Relaxed structures from a DFT study of gaseous HCS; name: thioformyl radical

They can include metastable forms and fragments. An ion may have rearranged or come apart. Learned potentials proposed many of the starting structures.

The neutral form of C(S)H (1 C, 1 H and 1 S atoms, doublet), relaxed in ωB97X-D3(BJ):
3
pbc="F F F"
C 0.262 0.26 0.073
S -1.203 0.019 0.515
H 0.941 -0.279 -0.587

The cation of C(S)H (1 C, 1 H and 1 S atoms, charge +1, singlet), relaxed in ωB97X-D3(BJ):
3
pbc="F F F"
C -0.095 -0.08 -0.023
S 1.005 0.848 0.246
H -0.91 -0.768 -0.223

The anion of C(S)H (1 C, 1 H and 1 S atoms, charge -1, singlet), relaxed in ωB97X-D3(BJ):
3
pbc="F F F"
C 0.018 0.203 -0.537
S -0.383 0.654 1.015
H 0.365 -0.857 -0.479
